Relaxed crystal structures

Eu2Zn2P3 (C2/m), relaxed in PBE:
{"group": "C2/m", "cell": {"a": 15.365, "b": 4.106, "c": 11.477, "beta": 126.57}, "sites": [["Eu", "4i", 0.1052, 0, 0.4487], ["Eu", "4i", 0.2293, 0, 0.8325], ["Zn", "4i", 0.0916, 0, 0.1547], ["Zn", "4i", 0.4552, 0, 0.1818], ["P", "4i", 0.1135, 0, 0.9618], ["P", "4i", 0.3461, 0, 0.6991], ["P", "4i", 0.4259, 0, 0.3799]]}

Gd2MgZn (Fm-3m), relaxed in PBE:
{"group": "Fm-3m", "cell": {"a": 7.423}, "sites": [["Gd", "8c", 0.25, 0.25, 0.25], ["Mg", "4a", 0, 0, 0], ["Zn", "4b", 0.5, 0.5, 0.5]]}

GdZnSi (P-6m2), relaxed in PBE:
{"group": "P-6m2", "cell": {"a": 4.136, "c": 4.098}, "sites": [["Gd", "1a", 0, 0, 0], ["Zn", "1d", "1/3", "2/3", 0.5], ["Si", "1f", "2/3", "1/3", 0.5]]}

Gd4MgZn (P4/mmm), relaxed in PBE:
{"group": "P4/mmm", "cell": {"a": 3.646, "c": 12.857}, "sites": [["Zn", "1a", 0, 0, 0], ["Gd", "2h", 0.5, 0.5, 0.138], ["Gd", "2g", 0, 0, 0.3327], ["Mg", "1d", 0.5, 0.5, 0.5]]}

Gd8MgZn (P4/mmm), relaxed in PBE:
{"group": "P4/mmm", "cell": {"a": 3.618, "c": 22.968}, "sites": [["Zn", "1a", 0, 0, 0], ["Gd", "2h", 0.5, 0.5, 0.0778], ["Gd", "2g", 0, 0, 0.1882], ["Gd", "2h", 0.5, 0.5, 0.2971], ["Gd", "2g", 0, 0, 0.4055], ["Mg", "1d", 0.5, 0.5, 0.5]]}

Gd6Mg2Zn (P-62m), relaxed in PBE:
{"group": "P-62m", "cell": {"a": 9.184, "c": 3.606}, "sites": [["Gd", "3g", 0.2657, 0, 0.5], ["Gd", "3f", 0.6174, 0, 0], ["Zn", "1a", 0, 0, 0], ["Mg", "2d", "1/3", "2/3", 0.5]]}

LiGd4Zn (P4/mmm), relaxed in PBE:
{"group": "P4/mmm", "cell": {"a": 3.648, "c": 12.588}, "sites": [["Zn", "1a", 0, 0, 0], ["Gd", "2h", 0.5, 0.5, 0.1394], ["Gd", "2g", 0, 0, 0.3389], ["Li", "1d", 0.5, 0.5, 0.5]]}

Gd6Mg2Zn (I4/mmm), relaxed in PBE:
{"group": "I4/mmm", "cell": {"a": 3.667, "c": 38.851}, "sites": [["Zn", "2a", 0, 0, 0], ["Gd", "4e", 0, 0, 0.4547], ["Gd", "4e", 0, 0, 0.1095], ["Mg", "4e", 0, 0, 0.336], ["Gd", "4e", 0, 0, 0.2185]]}

Gd6Mg2Zn (Immm), relaxed in PBE:
{"group": "Immm", "cell": {"a": 3.712, "b": 11.188, "c": 12.529}, "sites": [["Zn", "2a", 0, 0, 0], ["Mg", "4g", 0, 0.3339, 0], ["Gd", "4i", 0, 0, 0.3461], ["Gd", "8l", 0, 0.3435, 0.3508]]}
